Relaxed point defects in Sn2Si14Ge3 (C2221)

Each is one defect in a periodic cell, named by the atoms that it adds and removes. Nearby atoms may have rearranged, and its site needn't be the most stable one. Unless it was free, the lattice is the bulk crystal's, which may come from another functional.

One Sn vacancy (Ge24Si112Sn15, charge -1, atomic moments summing to 0.5 μB), loosely relaxed in r2SCAN+rVV10:
151
Lattice="-11.0412 0 0 -5.5206 0 -11.0085 -2.7603 -27.5044 0" pbc="T T T"
Si -17.877 -23.331 -10.976
Si -15.163 -20.641 -10.976
Ge -17.942 -17.902 -10.997
Ge -12.413 -17.865 -10.994
Si -9.654 -15.158 -11.005
Si -12.417 -12.363 -11.007
Si -6.896 -12.357 -11.005
Si -12.4 -6.889 -11.002
Si -12.419 -23.334 -10.916
Sn -11.989 -1.332 -10.615
Sn -6.512 -1.292 -10.609
Si -5.508 -5.493 -9.659
Si -13.782 -2.886 -9.66
Si -13.831 -24.696 -9.589
Si -16.551 -21.962 -9.584
Si -11.007 -21.954 -9.624
Si -13.781 -19.278 -9.633
Si -8.283 -19.304 -9.629
Si -16.558 -16.493 -9.632
Si -11.035 -16.473 -9.619
Ge -13.799 -13.761 -9.63
Ge -8.274 -13.759 -9.628
Si -16.559 -11.02 -9.631
Si -11.038 -11.023 -9.634
Si -13.795 -8.231 -9.643
Si -8.275 -8.224 -9.641
Si -11.028 -5.51 -9.637
Si -8.273 -2.895 -9.62
Si -8.07 -24.694 -9.502
Sn -15.477 -1.279 -8.606
Sn -9.972 -1.294 -8.567
Si -9.654 -23.381 -8.294
Si -12.38 -20.592 -8.263
Ge -15.182 -17.899 -8.257
Ge -9.65 -17.885 -8.262
Si -6.894 -15.164 -8.252
Si -15.181 -12.36 -8.258
Si -9.663 -12.364 -8.257
Ge -12.423 -9.627 -8.255
Ge -6.909 -9.628 -8.256
Si -15.198 -6.901 -8.292
Si -9.668 -6.896 -8.273
Si -15.166 -23.32 -8.211
Si -6.927 -20.65 -8.235
Si -12.425 -15.16 -8.244
Si -12.457 -4.222 -8.232
Si -6.909 -4.207 -8.222
Sn -13.147 -26.203 -7.568
Sn -6.884 -26.138 -7.589
Si -11.102 -24.719 -6.959
Si -8.268 -22.056 -6.867
Si -13.751 -21.934 -6.909
Si -11.012 -19.28 -6.876
Si -5.523 -19.299 -6.88
Si -13.798 -16.506 -6.873
Si -8.272 -16.497 -6.877
Ge -11.042 -13.758 -6.873
Ge -5.514 -13.762 -6.88
Si -13.799 -11.031 -6.883
Si -8.278 -11.037 -6.884
Si -11.033 -8.234 -6.882
Si -5.528 -8.223 -6.892
Si -13.804 -5.617 -6.9
Si -8.288 -5.577 -6.889
Si -5.494 -2.868 -6.883
Si -11.151 -2.868 -6.817
Si -16.08 -24.57 -6.375
Sn -9.24 -26.136 -5.894
Si -9.646 -4.184 -5.552
Si -4.098 -4.226 -5.55
Si -12.444 -23.345 -5.531
Si -9.663 -20.67 -5.515
Si -15.157 -20.609 -5.505
Ge -12.403 -17.896 -5.492
Ge -6.906 -17.91 -5.495
Si -15.181 -15.17 -5.504
Si -9.655 -15.163 -5.502
Si -12.421 -12.358 -5.499
Si -6.893 -12.359 -5.505
Ge -9.649 -9.633 -5.51
Ge -4.136 -9.621 -5.519
Si -12.398 -6.895 -5.497
Si -6.894 -6.884 -5.501
Si -6.81 -23.28 -5.4
Sn -12.305 -0.882 -5.44
Sn -6.501 -1.307 -5.106
Si -14.28 -24.559 -4.545
Si -2.617 -2.901 -4.279
Si -8.249 -24.62 -4.092
Si -11.094 -21.966 -4.139
Si -5.554 -21.821 -4.069
Si -13.793 -19.28 -4.114
Si -8.318 -19.296 -4.122
Si -11.044 -16.48 -4.119
Si -5.526 -16.495 -4.126
Ge -13.804 -13.761 -4.127
Ge -8.276 -13.756 -4.131
Si -11.041 -11.019 -4.127
Si -5.515 -11.019 -4.133
Si -13.803 -8.222 -4.136
Si -8.271 -8.233 -4.133
Si -11.019 -5.519 -4.126
Si -5.534 -5.496 -4.135
Si -8.323 -2.824 -4.133
Sn -10.244 -1.278 -3.376
Sn -4.387 -1.35 -3.169
Si -9.7 -23.301 -2.796
Si -4.225 -23.269 -2.799
Si -6.905 -15.162 -2.753
Si -9.663 -12.361 -2.755
Si -4.143 -12.359 -2.755
Ge -12.43 -9.624 -2.75
Ge -6.902 -9.633 -2.75
Si -9.661 -6.905 -2.765
Si -4.166 -6.892 -2.774
Sn -13.032 -26.074 -2.71
Si -12.435 -20.639 -2.729
Si -6.961 -20.578 -2.688
Ge -9.683 -17.897 -2.744
Ge -4.146 -17.892 -2.747
Si -12.427 -15.158 -2.745
Si -12.446 -4.211 -2.735
Si -6.954 -4.175 -2.727
Sn -7.255 -26.182 -2.311
Si -11.162 -24.655 -1.537
Si -13.797 -22.028 -1.371
Si -11.04 -19.311 -1.353
Si -5.527 -19.272 -1.353
Si -8.283 -16.496 -1.379
Si -2.759 -16.498 -1.369
Ge -11.04 -13.759 -1.373
Ge -5.518 -13.763 -1.377
Si -8.278 -11.037 -1.379
Si -2.759 -11.032 -1.377
Si -11.034 -8.235 -1.379
Si -5.52 -8.231 -1.38
Si -8.274 -5.588 -1.384
Si -2.754 -5.602 -1.398
Si -5.479 -2.883 -1.403
Si -11.044 -2.823 -1.436
Si -5.502 -24.616 -1.308
Si -8.294 -22.02 -1.341
Sn -9.406 -26.171 -0.417
Sn -3.673 -26.118 -0.345
Si -9.627 -4.174 -0.083
Si -4.129 -20.64 -0.02
Si -9.658 -15.163 -0.001
Ge -9.651 -9.633 -0.008
Ge -4.134 -9.627 -0.006
Si -1.358 -6.892 0.001
Si -4.084 -4.218 -0.048

One Ge vacancy (Ge23Si112Sn16, charge +2), relaxed in r2SCAN+rVV10:
151
Lattice="-11.0412 0 0 -5.5206 0 -11.0085 -2.7603 -27.5044 0" pbc="T T T"
Si -17.901 -23.286 -10.964
Si -12.383 -23.288 -10.967
Ge -17.937 -17.88 -11.004
Si -15.179 -15.147 -11.007
Si -9.653 -15.119 -11.004
Si -12.418 -6.904 -10.998
Si -6.887 -6.897 -10.995
Si -6.993 -12.397 -10.914
Sn -12.055 -1.343 -10.633
Sn -6.538 -1.341 -10.638
Si -16.593 -16.436 -9.654
Si -11.001 -11.044 -9.667
Si -13.799 -24.619 -9.633
Si -8.279 -24.617 -9.632
Si -16.553 -21.884 -9.632
Si -11.045 -21.885 -9.634
Si -8.282 -19.265 -9.631
Si -13.802 -19.238 -9.631
Si -11.013 -16.436 -9.61
Ge -13.802 -13.744 -9.633
Si -16.599 -11.039 -9.596
Si -13.799 -8.26 -9.634
Si -8.28 -8.226 -9.633
Si -11.048 -5.515 -9.63
Si -5.51 -5.516 -9.637
Si -13.801 -2.888 -9.633
Si -8.277 -2.893 -9.635
Sn -10.019 -1.345 -8.631
Sn -4.505 -1.339 -8.636
Si -9.559 -12.411 -8.36
Si -15.217 -23.288 -8.3
Si -9.699 -23.287 -8.3
Ge -15.204 -17.857 -8.251
Ge -9.668 -17.879 -8.259
Si -12.426 -15.146 -8.257
Si -6.912 -15.118 -8.259
Si -15.182 -12.354 -8.253
Ge -12.401 -9.656 -8.251
Si -15.182 -6.907 -8.27
Si -9.674 -6.896 -8.271
Si -12.445 -20.593 -8.239
Si -6.917 -20.605 -8.243
Ge -6.903 -9.607 -8.239
Si -12.457 -4.214 -8.212
Si -6.931 -4.218 -8.216
Sn -12.785 -26.167 -7.874
Sn -7.267 -26.167 -7.875
Si -16.56 -24.615 -6.882
Si -11.039 -24.616 -6.881
Si -13.802 -21.985 -6.878
Si -8.279 -21.991 -6.88
Si -11.045 -19.267 -6.879
Si -5.524 -19.264 -6.883
Si -13.804 -16.475 -6.885
Si -8.299 -16.452 -6.899
Ge -10.977 -13.766 -6.935
Ge -5.541 -13.729 -6.882
Si -8.251 -11.06 -6.916
Si -13.79 -11.034 -6.885
Si -11.033 -8.243 -6.888
Si -5.508 -8.223 -6.876
Si -13.794 -5.612 -6.876
Si -8.278 -5.602 -6.88
Si -11.039 -2.885 -6.879
Si -5.516 -2.885 -6.884
Sn -14.811 -26.168 -5.892
Sn -9.289 -26.166 -5.889
Si -12.384 -23.29 -5.461
Si -6.862 -23.292 -5.457
Si -15.165 -20.594 -5.512
Si -9.645 -20.603 -5.52
Ge -12.414 -17.871 -5.498
Ge -6.88 -17.858 -5.512
Si -15.182 -15.156 -5.516
Si -9.653 -15.149 -5.496
Si -12.386 -12.352 -5.538
Si -6.909 -12.352 -5.479
Ge -9.661 -9.656 -5.531
Ge -4.129 -9.632 -5.511
Si -12.4 -6.916 -5.484
Si -6.881 -6.899 -5.492
Si -9.621 -4.214 -5.544
Si -4.1 -4.215 -5.548
Sn -12.058 -1.341 -5.129
Sn -6.534 -1.343 -5.132
Ge -13.786 -13.748 -4.162
Si -13.801 -24.621 -4.13
Si -8.279 -24.623 -4.126
Si -11.04 -21.892 -4.128
Si -5.52 -21.886 -4.128
Si -13.796 -19.25 -4.117
Si -8.283 -19.251 -4.142
Si -11.041 -16.462 -4.128
Si -5.52 -16.45 -4.127
Ge -8.299 -13.744 -4.095
Si -11.042 -11.029 -4.129
Si -5.519 -11.013 -4.129
Si -13.804 -8.248 -4.115
Si -8.275 -8.25 -4.145
Si -11.04 -5.517 -4.13
Si -5.519 -5.508 -4.129
Si -8.28 -2.885 -4.128
Si -2.76 -2.887 -4.13
Sn -10.022 -1.339 -3.127
Sn -4.503 -1.343 -3.127
Si -9.696 -23.291 -2.795
Si -4.176 -23.291 -2.799
Ge -9.666 -17.872 -2.762
Si -12.43 -15.149 -2.76
Si -4.132 -12.354 -2.777
Si -9.679 -6.917 -2.778
Si -4.158 -6.9 -2.766
Si -12.435 -20.601 -2.737
Si -6.915 -20.593 -2.745
Ge -4.158 -17.859 -2.745
Si -6.903 -15.155 -2.743
Si -9.698 -12.35 -2.718
Ge -12.42 -9.653 -2.728
Ge -6.909 -9.632 -2.746
Si -12.458 -4.215 -2.714
Si -6.939 -4.214 -2.712
Sn -12.789 -26.165 -2.368
Sn -7.27 -26.17 -2.364
Si -11.041 -24.616 -1.375
Si -5.521 -24.616 -1.378
Si -13.8 -21.991 -1.377
Si -8.279 -21.984 -1.379
Si -11.036 -19.264 -1.378
Si -5.517 -19.262 -1.372
Si -8.279 -16.475 -1.372
Si -2.742 -16.451 -1.355
Ge -5.502 -13.731 -1.374
Si -8.292 -11.033 -1.372
Si -11.047 -8.24 -1.371
Si -5.532 -8.224 -1.381
Si -8.286 -5.612 -1.385
Si -2.761 -5.603 -1.379
Si -11.04 -2.885 -1.38
Si -5.521 -2.887 -1.376
Ge -11.107 -13.767 -1.321
Si -2.792 -11.057 -1.344
Sn -9.294 -26.167 -0.382
Sn -3.77 -26.164 -0.383
Si -9.635 -20.591 -0.019
Si -4.121 -20.604 -0.014
Ge -6.88 -17.857 -0.004
Si -6.9 -12.354 -0.003
Ge -9.679 -9.652 -0.007
Ge -4.139 -9.608 -0.015
Si -9.622 -4.214 -0.046
Si -4.106 -4.218 -0.042

One Ge vacancy (Ge23Si112Sn16, charge -2), loosely relaxed in r2SCAN+rVV10:
151
Lattice="-11.0412 0 0 -5.5206 0 -11.0085 -2.7603 -27.5044 0" pbc="T T T"
Si -17.907 -23.26 -10.959
Si -12.381 -23.256 -10.962
Si -9.63 -20.579 -11
Ge -12.415 -17.871 -11.001
Si -9.634 -15.181 -10.993
Si -12.42 -12.4 -11.006
Si -12.404 -6.925 -10.995
Si -6.883 -6.914 -10.996
Sn -12.054 -1.316 -10.631
Sn -6.541 -1.324 -10.638
Si -16.826 -16.673 -10.134
Si -8.096 -19.05 -10.012
Si -13.795 -24.593 -9.628
Si -8.288 -24.597 -9.632
Si -16.551 -21.863 -9.625
Si -11.04 -21.861 -9.625
Si -13.816 -19.261 -9.634
Si -11.034 -16.47 -9.608
Ge -13.817 -13.796 -9.641
Ge -8.29 -13.764 -9.609
Si -16.559 -11.05 -9.632
Si -11.05 -11.053 -9.629
Si -13.801 -8.261 -9.627
Si -8.282 -8.252 -9.636
Si -11.04 -5.52 -9.637
Si -5.518 -5.519 -9.631
Si -13.796 -2.876 -9.633
Si -8.28 -2.88 -9.63
Sn -10.012 -1.312 -8.621
Sn -4.5 -1.323 -8.631
Si -6.955 -20.487 -8.368
Ge -9.577 -17.93 -8.36
Ge -15.338 -17.834 -8.441
Si -6.873 -15.291 -8.413
Si -15.214 -23.261 -8.289
Si -9.703 -23.26 -8.293
Si -15.183 -12.399 -8.257
Ge -6.906 -9.654 -8.256
Si -15.196 -6.916 -8.269
Si -9.678 -6.915 -8.273
Si -12.441 -20.58 -8.232
Si -12.443 -15.175 -8.248
Si -9.674 -12.377 -8.242
Ge -12.434 -9.671 -8.237
Si -12.456 -4.214 -8.217
Si -6.937 -4.215 -8.214
Sn -12.783 -26.123 -7.857
Sn -7.269 -26.141 -7.876
Si -13.876 -16.521 -6.955
Si -16.563 -24.591 -6.879
Si -13.799 -21.956 -6.857
Si -8.275 -21.91 -6.936
Si -11.01 -19.248 -6.914
Si -5.539 -19.24 -6.926
Si -8.253 -16.512 -6.91
Ge -5.526 -13.859 -6.949
Ge -11.05 -13.788 -6.865
Si -13.801 -11.09 -6.859
Si -8.282 -11.056 -6.88
Si -11.042 -8.255 -6.884
Si -5.519 -8.257 -6.88
Si -13.801 -5.61 -6.881
Si -8.28 -5.614 -6.881
Si -11.037 -2.877 -6.882
Si -5.52 -2.876 -6.88
Si -11.042 -24.565 -6.846
Sn -14.816 -26.138 -5.881
Sn -9.293 -26.141 -5.892
Si -6.892 -12.425 -5.554
Si -6.87 -23.229 -5.492
Si -9.646 -20.576 -5.514
Si -15.164 -20.546 -5.517
Ge -12.436 -17.875 -5.539
Ge -6.872 -17.874 -5.455
Si -15.178 -15.195 -5.51
Si -9.657 -15.201 -5.51
Si -12.423 -12.419 -5.457
Ge -4.134 -9.664 -5.51
Ge -9.654 -9.649 -5.511
Si -12.405 -6.915 -5.492
Si -6.883 -6.914 -5.491
Si -9.621 -4.215 -5.545
Si -4.102 -4.212 -5.545
Si -12.382 -23.225 -5.409
Sn -12.06 -1.324 -5.132
Sn -6.539 -1.322 -5.127
Si -5.524 -11.075 -4.154
Si -13.801 -24.597 -4.121
Si -8.28 -24.577 -4.15
Si -5.52 -21.854 -4.143
Si -11.049 -21.801 -4.056
Si -13.783 -19.237 -4.076
Si -8.314 -19.242 -4.088
Si -11.069 -16.492 -4.102
Si -5.446 -16.5 -4.057
Ge -13.799 -13.849 -4.072
Ge -8.273 -13.788 -4.147
Si -11.039 -11.039 -4.13
Si -13.802 -8.254 -4.13
Si -8.279 -8.251 -4.127
Si -11.039 -5.52 -4.128
Si -5.518 -5.518 -4.127
Si -8.279 -2.882 -4.126
Si -2.76 -2.878 -4.127
Sn -10.019 -1.324 -3.125
Sn -4.495 -1.313 -3.122
Si -9.696 -23.259 -2.8
Si -4.176 -23.256 -2.805
Si -6.885 -15.172 -2.758
Si -9.652 -12.376 -2.773
Si -4.145 -12.395 -2.76
Ge -6.902 -9.67 -2.761
Si -9.673 -6.913 -2.763
Si -4.154 -6.915 -2.765
Si -6.914 -20.577 -2.74
Ge -9.764 -17.925 -2.656
Ge -12.427 -9.653 -2.744
Si -12.457 -4.214 -2.712
Si -6.934 -4.214 -2.707
Si -12.401 -20.476 -2.597
Ge -4.004 -17.829 -2.584
Si -12.455 -15.274 -2.608
Sn -12.785 -26.142 -2.363
Sn -7.269 -26.124 -2.381
Si -11.038 -24.589 -1.373
Si -5.519 -24.583 -1.379
Si -13.806 -21.957 -1.375
Si -8.278 -21.967 -1.381
Si -5.503 -19.261 -1.368
Si -8.285 -16.484 -1.402
Ge -11.031 -13.762 -1.402
Ge -5.507 -13.79 -1.372
Si -8.273 -11.066 -1.38
Si -2.763 -11.063 -1.378
Si -11.038 -8.254 -1.375
Si -5.52 -8.264 -1.384
Si -8.277 -5.613 -1.371
Si -2.758 -5.611 -1.376
Si -11.038 -2.88 -1.376
Si -5.517 -2.872 -1.375
Si -11.208 -19.045 -0.973
Si -2.499 -16.658 -0.901
Sn -9.287 -26.136 -0.384
Sn -3.776 -26.142 -0.387
Si -9.651 -20.583 -0.033
Si -9.687 -15.187 -0.025
Si -1.378 -12.386 0.001
Ge -9.652 -9.66 -0.007
Ge -4.139 -9.66 -0.005
Si -9.619 -4.214 -0.039
Si -4.101 -4.213 -0.041

One Ge vacancy (Ge23Si112Sn16, charge +1, atomic moments summing to 0.4 μB), loosely relaxed in r2SCAN+rVV10:
151
Lattice="-11.0412 0 0 -5.5206 0 -11.0085 -2.7603 -27.5044 0" pbc="T T T"
Si -17.901 -23.29 -10.965
Si -12.38 -23.295 -10.964
Si -15.21 -15.136 -11.003
Ge -15.197 -9.651 -11.006
Si -12.424 -6.894 -10.996
Si -6.882 -6.894 -10.993
Si -9.575 -15.174 -10.935
Si -7.168 -12.364 -10.745
Sn -12.056 -1.337 -10.627
Sn -6.544 -1.336 -10.634
Si -10.994 -11.022 -9.662
Si -13.797 -24.626 -9.633
Si -8.277 -24.621 -9.633
Si -16.555 -21.892 -9.636
Si -11.042 -21.892 -9.633
Si -13.8 -19.263 -9.634
Si -8.279 -19.273 -9.635
Si -16.587 -16.467 -9.645
Si -11.017 -16.466 -9.625
Ge -13.805 -13.743 -9.635
Si -16.613 -11.022 -9.602
Si -13.802 -8.25 -9.631
Si -8.281 -8.219 -9.631
Si -11.048 -5.509 -9.631
Si -5.512 -5.51 -9.63
Si -13.8 -2.885 -9.63
Si -8.278 -2.892 -9.631
Sn -10.015 -1.34 -8.629
Sn -4.501 -1.334 -8.637
Si -9.395 -12.364 -8.522
Si -15.217 -23.296 -8.306
Si -9.696 -23.291 -8.303
Ge -15.185 -17.867 -8.258
Ge -9.677 -17.898 -8.253
Si -6.988 -15.172 -8.337
Si -12.397 -15.136 -8.267
Si -15.207 -12.357 -8.258
Ge -12.406 -9.65 -8.256
Si -15.178 -6.895 -8.264
Si -9.679 -6.893 -8.268
Si -12.445 -20.608 -8.238
Si -6.912 -20.607 -8.243
Ge -6.888 -9.581 -8.223
Si -12.454 -4.207 -8.209
Si -6.932 -4.213 -8.21
Sn -12.782 -26.167 -7.873
Sn -7.265 -26.164 -7.873
Ge -10.881 -13.723 -7.027
Si -16.558 -24.618 -6.882
Si -11.035 -24.62 -6.883
Si -13.801 -22.003 -6.881
Si -8.276 -21.996 -6.881
Si -11.051 -19.279 -6.871
Si -5.511 -19.27 -6.883
Si -13.793 -16.462 -6.891
Si -8.288 -16.481 -6.897
Ge -5.605 -13.757 -6.934
Si -13.793 -11.043 -6.89
Si -8.256 -11.033 -6.918
Si -11.041 -8.237 -6.882
Si -5.496 -8.208 -6.859
Si -13.791 -5.6 -6.873
Si -8.279 -5.601 -6.876
Si -11.036 -2.878 -6.876
Si -5.517 -2.876 -6.881
Sn -14.811 -26.168 -5.891
Sn -9.291 -26.167 -5.887
Si -12.342 -12.362 -5.582
Si -12.38 -23.3 -5.461
Si -6.86 -23.296 -5.459
Si -15.159 -20.608 -5.519
Si -9.644 -20.612 -5.518
Ge -12.417 -17.864 -5.495
Ge -6.879 -17.874 -5.505
Si -15.203 -15.143 -5.543
Si -9.64 -15.139 -5.517
Si -6.93 -12.357 -5.488
Ge -9.658 -9.647 -5.527
Ge -4.124 -9.641 -5.504
Si -12.405 -6.909 -5.481
Si -6.88 -6.888 -5.482
Si -9.621 -4.212 -5.541
Si -4.1 -4.205 -5.549
Sn -12.059 -1.334 -5.127
Sn -6.539 -1.337 -5.127
Ge -13.775 -13.742 -4.191
Si -13.8 -24.627 -4.13
Si -8.276 -24.627 -4.128
Si -11.038 -21.903 -4.13
Si -5.518 -21.893 -4.13
Si -13.798 -19.262 -4.126
Si -8.282 -19.261 -4.137
Si -5.52 -16.45 -4.132
Si -11.042 -16.44 -4.132
Ge -8.312 -13.743 -4.068
Si -11.042 -11.028 -4.128
Si -5.522 -11.03 -4.128
Si -13.804 -8.243 -4.113
Si -8.278 -8.242 -4.141
Si -11.04 -5.513 -4.126
Si -5.519 -5.493 -4.127
Si -8.28 -2.883 -4.125
Si -2.757 -2.883 -4.128
Sn -10.02 -1.334 -3.128
Sn -4.499 -1.339 -3.128
Si -9.697 -23.301 -2.798
Si -4.175 -23.295 -2.801
Ge -9.664 -17.863 -2.77
Ge -4.162 -17.875 -2.759
Si -4.115 -12.358 -2.769
Ge -6.917 -9.639 -2.751
Si -9.676 -6.908 -2.771
Si -4.16 -6.888 -2.771
Si -12.434 -20.612 -2.744
Si -6.92 -20.606 -2.743
Si -12.444 -15.14 -2.746
Si -6.881 -15.145 -2.72
Si -9.743 -12.362 -2.676
Ge -12.425 -9.648 -2.726
Si -12.458 -4.211 -2.711
Si -6.938 -4.206 -2.705
Sn -12.787 -26.166 -2.369
Sn -7.265 -26.169 -2.367
Si -11.04 -24.62 -1.375
Si -5.519 -24.618 -1.378
Si -13.801 -21.997 -1.38
Si -8.276 -22.002 -1.38
Si -11.028 -19.279 -1.392
Si -5.528 -19.269 -1.378
Si -8.29 -16.462 -1.37
Si -2.753 -16.483 -1.366
Si -8.291 -11.042 -1.367
Si -11.041 -8.238 -1.371
Si -5.546 -8.206 -1.394
Si -8.289 -5.599 -1.379
Si -2.759 -5.601 -1.377
Si -11.042 -2.878 -1.378
Si -5.519 -2.879 -1.372
Ge -5.441 -13.759 -1.326
Si -2.79 -11.033 -1.337
Ge -11.205 -13.724 -1.235
Sn -9.293 -26.167 -0.383
Sn -3.772 -26.162 -0.384
Si -9.633 -20.607 -0.024
Si -4.125 -20.607 -0.018
Ge -12.404 -17.899 -0.011
Ge -6.897 -17.866 -0.003
Si -6.879 -12.357 0.001
Ge -4.157 -9.581 -0.031
Si -9.626 -4.207 -0.042
Si -4.104 -4.215 -0.041

One Ge vacancy (Ge23Si112Sn16, charge -1, atomic moments summing to 0.4 μB), loosely relaxed in r2SCAN+rVV10:
151
Lattice="-11.0412 0 0 -5.5206 0 -11.0085 -2.7603 -27.5044 0" pbc="T T T"
Si -17.905 -23.275 -10.958
Si -12.375 -23.271 -10.962
Si -9.6 -20.592 -11.001
Ge -12.416 -17.871 -11
Si -9.612 -15.156 -10.984
Si -12.423 -12.391 -11.006
Si -12.404 -6.909 -10.997
Si -6.885 -6.911 -10.996
Sn -12.051 -1.332 -10.626
Sn -6.543 -1.334 -10.636
Si -16.918 -16.508 -10.01
Si -8.026 -19.191 -9.878
Si -13.844 -19.26 -9.652
Si -13.783 -24.613 -9.623
Si -8.287 -24.608 -9.631
Si -16.543 -21.896 -9.613
Si -11.037 -21.863 -9.628
Si -11.002 -16.487 -9.621
Ge -13.822 -13.796 -9.639
Ge -8.309 -13.715 -9.597
Si -16.56 -11.033 -9.634
Si -11.064 -11.028 -9.628
Si -13.806 -8.237 -9.633
Si -8.284 -8.246 -9.636
Si -11.04 -5.514 -9.636
Si -5.522 -5.515 -9.632
Si -13.797 -2.884 -9.633
Si -8.278 -2.888 -9.633
Sn -10.012 -1.337 -8.627
Sn -4.502 -1.335 -8.636
Ge -15.383 -17.85 -8.451
Ge -9.545 -17.938 -8.352
Si -15.205 -23.289 -8.288
Si -9.709 -23.275 -8.296
Si -6.935 -20.595 -8.277
Si -12.432 -15.187 -8.267
Si -6.917 -15.183 -8.319
Si -15.181 -12.382 -8.262
Ge -6.908 -9.644 -8.254
Si -15.201 -6.906 -8.269
Si -9.677 -6.907 -8.274
Si -12.447 -20.573 -8.244
Si -9.694 -12.343 -8.237
Ge -12.441 -9.637 -8.245
Si -12.457 -4.215 -8.216
Si -6.937 -4.216 -8.215
Sn -12.775 -26.162 -7.868
Sn -7.265 -26.152 -7.877
Si -13.89 -16.518 -6.977
Si -16.556 -24.61 -6.87
Si -11.041 -24.602 -6.867
Si -13.796 -21.965 -6.869
Si -8.286 -21.975 -6.889
Si -11.005 -19.25 -6.919
Si -5.545 -19.259 -6.907
Si -8.258 -16.5 -6.887
Ge -11.053 -13.781 -6.874
Ge -5.515 -13.801 -6.906
Si -13.803 -11.058 -6.875
Si -8.285 -11.039 -6.874
Si -11.042 -8.24 -6.885
Si -5.522 -8.246 -6.881
Si -13.801 -5.608 -6.882
Si -8.28 -5.61 -6.882
Si -11.037 -2.885 -6.881
Si -5.52 -2.881 -6.881
Sn -14.81 -26.166 -5.887
Sn -9.29 -26.153 -5.882
Ge -12.442 -17.874 -5.55
Si -6.862 -23.269 -5.46
Si -15.161 -20.558 -5.517
Si -9.64 -20.586 -5.516
Si -15.179 -15.193 -5.513
Si -9.659 -15.189 -5.509
Si -12.418 -12.383 -5.487
Si -6.897 -12.391 -5.525
Ge -9.651 -9.626 -5.512
Ge -4.134 -9.646 -5.512
Si -12.405 -6.905 -5.493
Si -6.883 -6.906 -5.491
Si -9.622 -4.218 -5.545
Si -4.101 -4.214 -5.546
Si -12.381 -23.263 -5.444
Ge -6.866 -17.872 -5.442
Sn -12.055 -1.342 -5.127
Sn -6.536 -1.336 -5.126
Si -13.802 -24.612 -4.133
Si -8.274 -24.609 -4.125
Si -11.034 -21.861 -4.104
Si -5.521 -21.86 -4.135
Si -13.774 -19.254 -4.092
Si -8.314 -19.246 -4.083
Si -11.064 -16.483 -4.122
Ge -13.811 -13.792 -4.121
Ge -8.272 -13.782 -4.138
Si -11.034 -11.022 -4.139
Si -5.521 -11.044 -4.14
Si -13.798 -8.243 -4.131
Si -8.278 -8.235 -4.124
Si -11.04 -5.516 -4.127
Si -5.519 -5.513 -4.128
Si -8.28 -2.887 -4.127
Si -2.76 -2.886 -4.126
Si -5.433 -16.495 -4.036
Sn -10.02 -1.335 -3.125
Sn -4.5 -1.335 -3.123
Si -9.689 -23.275 -2.795
Si -4.187 -23.284 -2.81
Si -4.148 -12.381 -2.76
Si -9.635 -12.343 -2.78
Ge -6.896 -9.64 -2.755
Si -9.676 -6.906 -2.761
Si -4.152 -6.906 -2.768
Si -12.419 -20.584 -2.683
Si -6.905 -20.572 -2.726
Ge -9.789 -17.934 -2.666
Si -12.414 -15.166 -2.703
Si -6.898 -15.183 -2.74
Ge -12.425 -9.643 -2.747
Si -12.457 -4.215 -2.71
Si -6.936 -4.214 -2.709
Ge -3.96 -17.839 -2.574
Sn -12.784 -26.151 -2.367
Sn -7.274 -26.158 -2.363
Si -11.036 -24.602 -1.368
Si -5.526 -24.606 -1.383
Si -13.815 -21.995 -1.387
Si -8.276 -21.972 -1.375
Si -5.475 -19.256 -1.35
Si -8.318 -16.502 -1.389
Ge -5.509 -13.785 -1.374
Ge -11.014 -13.714 -1.413
Si -8.262 -11.042 -1.382
Si -2.763 -11.049 -1.38
Si -11.038 -8.248 -1.375
Si -5.515 -8.243 -1.379
Si -8.28 -5.607 -1.374
Si -2.757 -5.61 -1.377
Si -11.04 -2.883 -1.375
Si -5.52 -2.881 -1.373
Si -11.276 -19.188 -1.105
Si -2.426 -16.482 -1.025
Sn -9.294 -26.153 -0.368
Sn -3.778 -26.153 -0.383
Si -9.678 -20.6 -0.035
Si -9.719 -15.17 -0.034
Si -1.378 -12.368 0.001
Ge -9.647 -9.647 -0.006
Ge -4.142 -9.65 -0.007
Si -9.622 -4.214 -0.039
Si -4.1 -4.216 -0.043
